Relaxed structures from a DFT study of interstitial H near the interface of amorphous Al2O3 on amorphous InGaZn4O7

They can include metastable forms and reference structures, such as a clean host or a free molecule. Learned potentials proposed many of the starting structures, and made any amorphous part.

A periodic cell (Al52Ga11HIn11O155Zn44, charge +1), relaxed in HSE06:
274
Lattice="11 0 0 0 11 0 0 0 25.5228" pbc="T T T"
Al 3.609 1.341 0.031
Zn 3.595 4.387 0.055
Zn 0.546 1.339 0.167
O 5.595 3.99 0.178
O 8.546 7.712 0.228
Al 10.647 4.605 0.335
Zn 2.294 6.905 0.266
Zn 5.038 8.621 0.301
Zn 10.547 7.925 0.442
Ga 6.635 0.521 0.463
O 7.009 9.755 0.505
In 7.399 5.771 0.556
O 3.168 8.808 0.748
Zn 8.638 2.259 1.416
O 2.984 5.601 1.436
O 5.953 7.218 1.36
O 3.99 1.863 1.682
O 10.452 1.54 1.834
In 7.74 8.558 2.032
O 6.879 1.343 2.091
O 7.814 3.947 2.079
O 10.794 4.515 2.14
O 0.818 7.61 2.147
In 5.75 3.185 2.283
Zn 4.439 6.526 2.387
Zn 1.339 5.729 2.57
Zn 2.374 8.89 2.59
O 8.134 6.528 2.742
Zn 10.767 10.873 2.803
O 9.553 9.32 2.909
Ga 3.078 0.949 3.036
O 1.711 10.673 3.014
Zn 0.369 2.771 3.144
H 7.265 6.402 3.139
O 4.932 4.897 3.317
O 3.798 7.919 3.622
O 6.966 9.582 3.616
In 8.999 4.688 3.672
Zn 10.606 7.805 3.702
O 4.427 0.013 3.839
O 2.211 2.451 3.766
Zn 6.328 0.641 3.855
O 5.569 2.54 4.364
O 1.998 5.463 4.428
Zn 5.286 8.954 4.432
In 3.461 3.856 4.624
Ga 8.65 9.995 4.571
O 10.276 3.316 4.724
O 10.284 0.12 4.774
Zn 5.746 5.702 4.922
O 9.998 6.218 4.874
O 0.969 8.371 4.994
Zn 2.649 7.31 5.107
O 7.611 4.995 5.286
Zn 0.986 10.316 5.339
O 7.693 0.399 5.354
O 6.396 7.363 5.549
O 9.026 8.545 5.633
Zn 4.281 0.466 5.727
In 0.435 4.832 5.727
Zn 9.457 1.535 5.937
Ga 8.17 6.836 5.879
O 4.642 4.61 6.105
O 2.441 0.236 6.225
In 6.463 3.191 6.201
O 5.114 9.736 6.191
O 1.844 3.595 6.68
In 10.74 7.948 6.729
O 3.295 7.732 6.87
Zn 6.65 10.805 6.923
O 5.391 1.444 7.026
Zn 1.559 1.677 7.056
O 8.203 2.427 7.148
Zn 5.393 8.147 7.256
O 0.589 6.148 7.411
O 0.75 9.538 7.48
Zn 2.813 9.587 7.467
O 10.731 1.488 7.591
O 8.836 6.973 7.689
Zn 4.701 5.096 7.998
O 6.272 4.026 8.193
Zn 2.372 6.779 8.243
O 6.783 9.6 8.43
Ga 1.987 3.844 8.541
O 5.634 6.737 8.538
Zn 4.257 1.195 8.595
Zn 9.721 2.864 8.55
Zn 0.064 10.877 8.684
Zn 7.024 2.362 8.822
O 2.579 2.132 8.911
Zn 7.306 5.611 8.883
O 3.866 10.31 8.938
Zn 10.271 5.715 8.975
O 3.133 5.129 9.132
In 8.36 8.523 9.198
O 8.803 4.475 9.335
O 0.41 4.019 9.428
O 9.531 10.15 9.702
O 2.331 7.776 9.832
O 5.712 1.403 9.943
O 8.589 2.051 10.087
Zn 5.711 10.233 10.088
O 10.448 7.152 10.254
O 1.192 10.985 10.282
O 7.554 7.074 10.416
Zn 5.541 7.272 10.405
In 2.861 9.62 10.705
Ga 8.581 0.381 10.836
In 2.169 1.703 11.006
Ga 8.441 3.682 11.123
Ga 1.089 7.28 11.059
O 4.77 8.835 11.238
O 6.62 3.903 11.344
Zn 3.478 5.108 11.263
O 7.211 10.342 11.336
Ga 5.424 2.475 11.402
Zn 0.425 4.403 11.402
Zn 10.805 9.998 11.433
O 3.724 3.187 11.506
O 3.51 0.319 11.82
O 9.616 4.943 11.844
Zn 8.994 6.954 11.751
O 1.713 5.788 12.041
O 4.958 6.146 11.951
O 1.211 8.819 12.05
O 9.789 0.437 12.196
O 0.738 2.662 12.165
O 9.422 8.656 12.649
Zn 6.479 5.297 12.785
O 8.463 2.647 12.891
Zn 4.74 7.854 12.988
Zn 7.761 9.588 13.032
O 5.649 1.629 13.13
Ga 10.194 1.992 13.145
Al 4.135 0.539 13.423
O 8.008 6.241 13.613
Zn 0.033 8.579 13.703
Zn 9.673 5.287 13.807
O 3.016 7.543 13.887
Al 2.014 6.084 14.045
Ga 7.12 2.425 14.121
Zn 4.311 3.266 14.082
O 6.352 8.333 14.101
Zn 1.574 2.691 14.164
O 2.724 4.44 14.232
O 0.23 6.669 14.239
O 3.2 1.671 14.278
O 6.184 4.069 14.339
O 4.234 9.99 14.339
O 0.207 1.249 14.428
O 10.529 3.728 14.398
O 7.219 10.646 14.608
O 1.244 9.633 14.849
Al 7.571 7.318 14.975
Al 2.862 8.929 14.953
Al 5.798 9.767 15.249
Al 0.369 0.003 15.568
O 7.798 1.893 15.77
O 9.04 7.828 15.846
Al 8.127 0.186 15.985
O 4.343 5.694 16.009
O 1.828 6.021 15.997
O 9.713 10.426 15.962
Al 10.754 3.776 16.115
Al 2.963 4.441 16.148
Al 5.889 4.778 16.058
Al 0.189 6.713 16.064
O 4.585 3.25 16.162
O 6.812 6.375 16.229
O 1.49 3.265 16.262
O 5.329 0.17 16.55
O 10.099 5.422 16.584
O 3.18 8.418 16.598
O 6.364 8.905 16.694
O 7.387 4.157 16.977
Al 9.726 8.968 16.969
O 0.903 0.543 17.07
Al 4.833 1.786 17.111
O 0.325 8.194 17.072
O 9.844 2.876 17.25
Al 3.492 6.503 17.394
Al 1.609 2.006 17.531
Al 7.954 2.539 17.529
Al 8.536 5.373 17.532
O 7.729 0.021 17.728
Al 6.409 7.461 17.787
Al 1.915 8.657 17.832
O 3.277 1.54 17.94
O 3.062 4.735 17.929
Al 6.074 10.25 17.965
O 6.156 2.343 18.212
O 5.005 6.574 18.429
O 7.765 6.598 18.562
O 2.402 7.197 18.624
O 9.475 9.44 18.666
O 2.207 10.037 18.845
O 1.083 2.947 18.925
O 8.78 1.905 19.094
Al 10.187 3.08 19.102
O 9.159 4.581 19.09
O 5.974 8.83 19.068
Al 8.931 0.145 19.234
Al 3.313 0.347 19.246
O 5.072 0.133 19.312
Al 2.489 4.186 19.469
Al 5.718 3.109 19.718
O 3.918 3.116 20.102
O 6.431 4.702 20.057
O 1.128 5.288 20.076
Al 8.171 5.63 20.136
Al 5.172 5.944 20.066
Al 9.994 8.514 20.058
O 0.719 8.414 20.155
O 10.666 0.252 20.267
Al 2.013 6.957 20.328
Al 1.172 10.148 20.419
O 9.317 7.008 20.453
Al 5.021 8.661 20.547
O 3.559 5.588 20.641
O 7.748 10.815 20.556
O 2.433 0.43 20.791
Al 6.093 0.351 20.831
O 10.525 3.029 20.947
O 3.297 8.344 20.968
O 5.876 2.068 21.141
O 5.834 7.177 21.174
Al 0.565 4.357 21.428
O 9.508 9.187 21.645
O 5.286 10.001 21.644
Al 10.742 1.427 21.668
Al 4.225 2.629 21.833
O 8.376 5.548 22.006
O 2.176 3.768 22.069
O 1.816 6.636 22.134
Al 9.018 7.298 22.173
Al 8.397 10.49 22.222
O 0.937 10.081 22.364
O 9.235 1.121 22.527
Al 3.266 5.345 22.501
Al 2.334 0.326 22.581
Al 2.955 8.078 22.728
O 3.938 1.157 22.78
O 4.686 4.071 22.813
O 6.833 0.327 22.998
O 1.055 1.625 22.954
O 10.781 4.812 22.974
Al 5.949 7.24 23.037
O 7.628 7.918 23.01
O 4.189 6.841 23.157
Al 8.95 4.594 23.327
O 10.413 7.491 23.274
O 7.553 3.383 23.38
Al 10.603 9.306 23.358
Al 5.058 10.578 23.362
Al 7.898 1.663 23.531
O 3.246 9.848 23.479
Al 0.794 6.362 23.642
Al 1.638 3.283 23.789
Al 6.034 4.213 23.942
O 8.956 9.934 23.892
O 2.28 5.114 24.106
O 6.504 5.88 24.127
O 5.745 8.871 24.056
O 1.906 7.88 24.194
Al 7.7 8.869 24.535
O 3.016 2.753 24.785
Al 2.099 9.571 24.987
O 5.036 0.415 25.067
O 0.382 3.186 25.122
O 9.035 4.779 25.116
O 0.28 9.546 25.079
O 8.014 1.497 25.257
O 0.338 6.162 25.431
O 2.168 0.319 25.496

A periodic cell (Al52Ga11HIn11O155Zn44, charge +1), relaxed in HSE06:
274
Lattice="11 0 0 0 11 0 0 0 25.5228" pbc="T T T"
Al 3.62 1.334 0.034
Zn 3.61 4.369 0.069
Zn 0.545 1.315 0.172
O 5.611 3.993 0.176
Zn 2.345 6.865 0.201
O 8.559 7.729 0.194
Al 10.67 4.587 0.316
Zn 5.076 8.623 0.337
Zn 10.562 7.952 0.39
Ga 6.643 0.5 0.476
O 6.993 9.728 0.531
In 7.392 5.72 0.564
O 3.188 8.783 0.742
Zn 8.63 2.256 1.427
O 3 5.608 1.43
O 6.017 7.183 1.412
O 3.989 1.863 1.685
O 10.448 1.541 1.833
In 7.739 8.49 2.05
O 6.877 1.329 2.099
O 7.782 3.937 2.1
O 10.821 4.508 2.115
H 9.442 6.501 2.053
O 0.766 7.61 2.157
In 5.733 3.166 2.301
Zn 4.457 6.518 2.4
O 8.591 6.482 2.506
Zn 1.345 5.743 2.553
Zn 2.355 8.873 2.573
Zn 10.763 10.881 2.821
O 9.535 9.337 2.921
Ga 3.066 0.942 3.036
O 1.707 10.664 2.988
Zn 0.365 2.791 3.132
O 4.898 4.87 3.317
O 3.786 7.911 3.616
O 6.957 9.536 3.618
In 8.939 4.674 3.715
Zn 10.591 7.83 3.742
O 4.419 0.005 3.832
O 2.203 2.447 3.767
Zn 6.319 0.625 3.856
O 5.564 2.521 4.375
O 1.976 5.468 4.425
Zn 5.272 8.944 4.438
In 3.437 3.862 4.64
Ga 8.636 9.99 4.569
O 10.262 3.324 4.715
O 10.278 0.124 4.788
Zn 5.761 5.713 4.869
O 9.962 6.221 4.931
O 0.965 8.37 5.014
Zn 2.643 7.306 5.11
O 7.674 0.386 5.348
O 7.587 4.994 5.303
Zn 0.961 10.311 5.384
O 6.391 7.359 5.57
O 9.023 8.553 5.644
Zn 4.274 0.475 5.717
In 0.418 4.838 5.731
Zn 9.443 1.528 5.941
Ga 8.163 6.844 5.903
O 4.646 4.628 6.091
O 2.436 0.242 6.227
In 6.441 3.196 6.207
O 5.088 9.734 6.194
O 1.837 3.601 6.675
In 10.73 7.942 6.751
O 3.292 7.726 6.872
Zn 6.632 10.798 6.921
O 5.381 1.44 7.03
Zn 1.553 1.682 7.056
O 8.192 2.427 7.143
Zn 5.392 8.141 7.257
O 0.588 6.144 7.426
O 0.751 9.54 7.482
Zn 2.829 9.588 7.458
O 10.725 1.488 7.592
O 8.835 6.985 7.708
Zn 4.694 5.107 7.982
O 6.255 4.021 8.202
Zn 2.368 6.782 8.249
O 6.768 9.595 8.427
Zn 9.712 2.864 8.547
Ga 1.98 3.848 8.54
O 5.63 6.735 8.549
Zn 4.249 1.196 8.597
Zn 0.062 10.879 8.687
Zn 7.015 2.357 8.819
O 2.571 2.134 8.909
Zn 7.29 5.602 8.902
O 3.86 10.311 8.944
Zn 10.264 5.714 8.985
O 3.132 5.127 9.13
In 8.343 8.527 9.212
O 8.795 4.473 9.335
O 0.405 4.015 9.43
O 9.529 10.148 9.701
O 2.333 7.772 9.842
O 5.706 1.399 9.945
O 8.581 2.048 10.085
Zn 5.701 10.234 10.088
O 10.448 7.146 10.266
O 1.187 10.985 10.286
O 7.548 7.07 10.427
Zn 5.533 7.273 10.411
In 2.856 9.62 10.709
Ga 8.58 0.379 10.834
In 2.165 1.703 11.005
Ga 8.438 3.677 11.124
Ga 1.089 7.277 11.068
O 4.766 8.837 11.244
O 6.617 3.902 11.345
Zn 3.477 5.106 11.258
O 7.215 10.327 11.325
Ga 5.42 2.474 11.401
Zn 0.423 4.4 11.404
Zn 10.8 9.994 11.435
O 3.72 3.185 11.507
O 3.504 0.319 11.822
O 9.613 4.936 11.845
Zn 8.993 6.951 11.756
O 1.713 5.783 12.045
O 4.954 6.143 11.955
O 1.208 8.819 12.055
O 9.785 0.436 12.196
O 0.737 2.66 12.169
O 9.421 8.655 12.653
Zn 6.477 5.296 12.785
O 8.461 2.642 12.889
Zn 4.738 7.851 12.991
Zn 7.758 9.585 13.03
O 5.647 1.626 13.128
Ga 10.193 1.99 13.146
Al 4.133 0.536 13.424
O 8.008 6.238 13.613
Zn 0.031 8.577 13.708
Zn 9.672 5.281 13.807
O 3.013 7.539 13.888
Al 2.013 6.079 14.045
Ga 7.118 2.422 14.119
Zn 4.311 3.264 14.081
O 6.353 8.33 14.102
Zn 1.575 2.684 14.164
O 2.722 4.435 14.232
O 0.228 6.664 14.237
O 3.203 1.667 14.286
O 6.184 4.066 14.338
O 4.234 9.986 14.34
O 0.208 1.243 14.427
O 10.523 3.72 14.4
O 7.217 10.645 14.605
O 1.244 9.629 14.854
Al 7.572 7.315 14.975
Al 2.862 8.925 14.953
Al 5.799 9.764 15.249
Al 0.368 0 15.569
O 7.799 1.891 15.768
O 9.044 7.821 15.845
Al 8.127 0.184 15.982
O 4.342 5.69 16.007
O 1.826 6.017 15.996
O 9.712 10.421 15.96
Al 10.754 3.771 16.116
Al 2.962 4.438 16.147
Al 5.89 4.775 16.058
Al 0.186 6.709 16.063
O 4.587 3.247 16.161
O 6.809 6.373 16.227
O 1.489 3.261 16.262
O 5.33 0.165 16.551
O 10.1 5.416 16.586
O 3.183 8.412 16.597
O 6.373 8.903 16.694
O 7.388 4.155 16.979
Al 9.726 8.964 16.968
O 0.898 0.542 17.073
Al 4.834 1.783 17.107
O 0.325 8.19 17.072
O 9.843 2.874 17.253
Al 3.494 6.499 17.393
Al 1.609 2.003 17.532
Al 7.954 2.534 17.528
Al 8.54 5.366 17.535
O 7.733 0.023 17.726
Al 6.411 7.457 17.785
Al 1.915 8.65 17.829
O 3.278 1.536 17.936
O 3.063 4.731 17.928
Al 6.08 10.247 17.965
O 6.156 2.338 18.208
O 5.007 6.57 18.428
O 7.767 6.595 18.561
O 2.404 7.191 18.622
O 9.475 9.438 18.665
O 2.209 10.033 18.837
O 1.084 2.943 18.927
O 8.779 1.905 19.097
Al 10.187 3.077 19.104
O 9.162 4.58 19.095
O 5.978 8.825 19.066
Al 8.933 0.145 19.233
Al 3.318 0.341 19.238
O 5.076 0.127 19.312
Al 2.49 4.182 19.468
Al 5.722 3.105 19.713
O 3.922 3.113 20.102
O 6.432 4.698 20.055
O 1.129 5.284 20.075
Al 8.17 5.63 20.137
Al 5.172 5.939 20.064
O 0.721 8.411 20.148
Al 9.996 8.514 20.056
O 10.67 0.253 20.262
Al 2.014 6.952 20.324
Al 1.175 10.146 20.41
O 9.314 7.01 20.455
Al 5.025 8.655 20.545
O 3.559 5.585 20.64
O 7.749 10.811 20.554
Al 6.095 0.346 20.833
O 2.441 0.427 20.781
O 10.527 3.027 20.951
O 3.299 8.341 20.964
O 5.883 2.065 21.136
O 5.833 7.17 21.174
Al 0.565 4.356 21.429
O 9.517 9.194 21.643
O 5.293 9.992 21.647
Al 10.746 1.423 21.666
Al 4.238 2.623 21.829
O 8.373 5.549 22.009
O 2.174 3.771 22.072
O 1.816 6.633 22.132
Al 9.015 7.299 22.174
Al 8.395 10.487 22.22
O 0.948 10.075 22.348
O 9.239 1.119 22.527
Al 3.268 5.342 22.5
Al 2.344 0.319 22.569
Al 2.956 8.078 22.721
O 3.947 1.151 22.774
O 4.69 4.069 22.807
O 1.068 1.615 22.945
O 6.836 0.324 22.997
O 10.777 4.821 22.97
Al 5.951 7.241 23.039
O 7.624 7.933 22.995
O 4.188 6.84 23.158
Al 8.95 4.59 23.326
O 10.413 7.499 23.272
Al 10.607 9.318 23.341
O 7.556 3.377 23.38
Al 5.065 10.57 23.366
Al 7.903 1.656 23.538
O 3.253 9.846 23.476
Al 0.785 6.362 23.631
Al 1.656 3.265 23.785
Al 6.038 4.212 23.934
O 8.957 9.939 23.89
O 2.29 5.114 24.112
O 6.51 5.879 24.125
O 5.746 8.862 24.068
O 1.901 7.885 24.184
Al 7.705 8.868 24.536
O 3.038 2.746 24.779
Al 2.117 9.568 24.986
O 5.046 0.409 25.07
O 0.398 3.165 25.106
O 9.045 4.757 25.118
O 0.295 9.571 25.057
O 8.013 1.485 25.265
O 0.34 6.162 25.423
O 2.183 0.312 25.504

A periodic cell (Al52Ga11HIn11O155Zn44, net moment 1 μB), relaxed in HSE06:
274
Lattice="11 0 0 0 11 0 0 0 25.5228" pbc="T T T"
Al 3.607 1.327 -0.001
Zn 3.554 4.366 0.022
O 5.5 3.863 0.134
Zn 0.543 1.318 0.168
O 8.541 7.74 0.165
Al 10.679 4.568 0.309
Zn 2.242 6.927 0.3
Zn 5.061 8.609 0.344
Zn 10.5 7.88 0.402
Ga 6.622 0.476 0.498
In 7.56 5.802 0.639
O 6.981 9.707 0.595
O 3.168 8.812 0.742
Zn 8.611 2.272 1.403
O 2.977 5.594 1.406
O 5.986 7.177 1.385
O 3.95 1.853 1.655
O 10.425 1.536 1.806
O 7.754 3.961 2.027
O 6.852 1.337 2.108
O 10.855 4.461 2.096
O 0.798 7.582 2.068
In 7.713 8.406 2.114
In 5.701 3.207 2.225
Zn 4.433 6.527 2.353
O 8.656 6.556 2.55
Zn 2.252 8.88 2.546
Zn 1.35 5.692 2.562
Zn 10.685 10.901 2.813
Ga 3.026 0.99 3.012
O 9.475 9.367 2.964
O 1.676 10.691 3.024
Zn 0.347 2.78 3.134
O 4.888 4.898 3.285
Zn 10.455 7.678 3.529
In 8.97 4.773 3.591
O 3.71 7.931 3.557
O 4.434 0.107 3.818
O 2.191 2.47 3.78
O 6.909 9.225 3.827
Zn 6.339 0.792 3.907
Zn 4.959 9.232 4.237
O 5.557 2.598 4.372
O 1.963 5.469 4.435
Ga 8.659 9.946 4.633
O 10.218 3.346 4.685
In 3.455 3.885 4.665
O 10.273 0.131 4.8
Zn 5.843 5.696 4.77
O 0.926 8.391 4.831
H 6.714 8.103 4.929
O 9.993 6.264 5.009
Zn 2.6 7.302 5.075
Zn 1.034 10.338 5.182
O 7.662 0.379 5.285
O 7.628 4.981 5.282
O 6.531 7.348 5.569
Zn 4.27 0.545 5.746
In 0.419 4.792 5.75
O 8.978 8.585 5.845
Zn 9.478 1.593 5.892
Ga 8.316 6.719 5.956
O 4.712 4.72 6.064
O 5.093 9.749 6.116
O 2.434 0.243 6.176
In 6.478 3.247 6.207
In 10.837 7.964 6.607
O 1.909 3.591 6.666
O 3.266 7.752 6.833
Zn 6.644 10.819 6.883
O 5.405 1.467 7.031
Zn 1.556 1.677 7.034
O 8.193 2.402 7.132
Zn 5.314 8.244 7.295
O 0.607 6.173 7.411
Zn 2.78 9.613 7.437
O 0.784 9.522 7.481
O 10.737 1.496 7.585
O 8.769 6.829 7.776
Zn 4.725 5.155 7.957
O 6.281 4.05 8.21
Zn 2.373 6.787 8.233
O 6.756 9.624 8.401
Zn 9.724 2.859 8.538
Ga 2.026 3.84 8.535
O 5.632 6.797 8.508
Zn 4.264 1.186 8.596
Zn 0.049 10.86 8.648
Zn 7.024 2.363 8.813
O 2.589 2.117 8.91
Zn 7.341 5.62 8.871
O 3.878 10.289 8.905
Zn 10.287 5.71 8.954
O 3.171 5.128 9.122
In 8.34 8.505 9.105
O 0.45 4.022 9.424
O 8.825 4.442 9.356
O 9.52 10.114 9.676
O 5.713 1.395 9.94
O 2.385 7.738 9.853
O 8.588 2.025 10.077
Zn 5.723 10.236 10.093
O 10.487 7.108 10.279
O 1.192 10.962 10.254
O 7.561 7.091 10.404
Zn 5.55 7.273 10.391
In 2.867 9.611 10.679
Ga 8.59 0.354 10.817
In 2.159 1.688 10.989
Ga 8.453 3.658 11.117
Ga 1.126 7.252 11.067
Zn 3.499 5.097 11.231
O 4.779 8.839 11.233
Ga 5.426 2.463 11.4
O 6.632 3.879 11.359
Zn 0.429 4.399 11.388
Zn 10.803 9.949 11.389
O 7.206 10.356 11.352
O 3.728 3.175 11.516
Zn 9.012 6.947 11.718
O 3.504 0.308 11.808
O 9.619 4.922 11.852
O 4.974 6.139 11.937
O 1.225 8.805 12.042
O 1.738 5.762 12.059
O 9.815 0.408 12.164
O 0.739 2.649 12.158
O 9.43 8.641 12.647
Zn 6.492 5.288 12.777
O 8.477 2.615 12.892
Zn 4.746 7.844 12.972
Zn 7.766 9.567 13.024
O 5.646 1.614 13.132
Ga 10.204 1.955 13.119
Al 4.128 0.526 13.413
O 8.014 6.229 13.614
Zn 0.045 8.57 13.689
Zn 9.683 5.279 13.8
O 3.028 7.527 13.885
Al 2.028 6.065 14.034
Ga 7.126 2.407 14.114
Zn 4.314 3.246 14.064
O 6.353 8.319 14.097
Zn 1.57 2.687 14.153
O 2.735 4.422 14.238
O 0.246 6.663 14.241
O 3.192 1.654 14.271
O 6.193 4.052 14.333
O 4.238 9.98 14.332
O 0.2 1.239 14.427
O 10.553 3.73 14.398
O 7.226 10.625 14.607
O 1.253 9.624 14.842
Al 2.869 8.916 14.944
Al 7.571 7.304 14.971
Al 5.801 9.752 15.245
Al 0.375 10.992 15.562
O 7.803 1.873 15.768
O 9.031 7.821 15.848
Al 8.133 0.166 15.983
Al 5.9 4.761 16.049
O 4.352 5.673 16.009
O 1.845 6.003 16
O 9.722 10.412 15.963
Al 10.769 3.77 16.113
Al 2.976 4.417 16.146
Al 0.21 6.697 16.062
O 4.593 3.227 16.153
O 6.813 6.36 16.223
O 1.5 3.248 16.263
O 5.334 0.151 16.549
O 10.113 5.415 16.59
O 3.187 8.407 16.589
O 6.352 8.883 16.692
O 7.399 4.145 16.968
Al 9.731 8.952 16.965
O 0.91 0.532 17.064
Al 4.842 1.767 17.105
O 0.333 8.181 17.062
O 9.851 2.871 17.242
Al 3.497 6.477 17.392
Al 1.621 1.991 17.531
Al 7.963 2.527 17.517
Al 8.549 5.357 17.531
O 7.735 10.987 17.723
Al 6.412 7.44 17.782
Al 1.923 8.64 17.821
O 3.287 1.518 17.936
O 3.073 4.71 17.93
Al 6.078 10.226 17.966
O 6.168 2.324 18.199
O 5.009 6.554 18.428
O 7.771 6.58 18.558
O 2.406 7.18 18.612
O 9.482 9.416 18.665
O 2.21 10.019 18.834
O 1.091 2.928 18.925
O 8.787 1.882 19.075
Al 10.192 3.06 19.092
O 9.162 4.563 19.089
O 5.988 8.805 19.07
Al 8.934 0.122 19.228
Al 3.323 0.322 19.24
O 5.082 0.112 19.313
Al 2.506 4.171 19.48
Al 5.732 3.082 19.71
O 6.44 4.676 20.041
O 3.937 3.089 20.096
O 1.129 5.277 20.055
Al 8.17 5.613 20.137
Al 5.181 5.916 20.063
O 0.723 8.396 20.146
Al 9.998 8.494 20.061
O 10.666 0.235 20.255
Al 2.018 6.941 20.317
Al 1.173 10.13 20.412
O 9.316 6.99 20.456
O 7.752 10.794 20.549
O 3.563 5.559 20.623
Al 5.041 8.623 20.553
Al 6.099 0.325 20.845
O 2.442 0.402 20.779
O 10.518 3.01 20.931
O 3.312 8.313 20.957
O 5.896 2.048 21.133
O 5.848 7.137 21.178
Al 0.56 4.341 21.402
O 9.511 9.176 21.642
O 5.296 9.965 21.645
Al 10.733 1.409 21.656
Al 4.252 2.61 21.832
O 2.175 3.747 22.025
O 8.36 5.531 22.006
O 1.829 6.619 22.117
Al 9.011 7.279 22.177
Al 8.394 10.472 22.22
O 0.938 10.062 22.351
O 9.228 1.11 22.522
Al 3.274 5.317 22.488
Al 2.339 0.305 22.567
Al 2.971 8.049 22.721
O 3.952 1.13 22.761
O 4.704 4.062 22.798
O 1.058 1.604 22.912
O 10.776 4.799 22.938
O 6.827 0.307 22.979
O 7.622 7.916 23.001
O 4.204 6.81 23.147
Al 5.968 7.196 23.066
Al 8.946 4.567 23.319
O 10.421 7.474 23.254
O 7.549 3.36 23.384
Al 10.599 9.291 23.352
Al 5.061 10.546 23.365
Al 7.888 1.64 23.54
O 3.253 9.824 23.459
Al 0.804 6.338 23.621
Al 1.632 3.251 23.747
O 8.944 9.928 23.887
Al 6.033 4.198 23.977
O 2.271 5.077 24.067
O 5.752 8.854 24.079
O 6.527 5.857 24.191
O 1.92 7.854 24.181
Al 7.682 8.87 24.548
O 2.999 2.719 24.735
Al 2.1 9.55 24.966
O 5.036 0.385 25.064
O 0.381 3.147 25.072
O 9.069 4.73 25.097
O 0.282 9.516 25.059
O 7.986 1.453 25.264
O 0.339 6.132 25.391
O 2.163 0.3 25.461
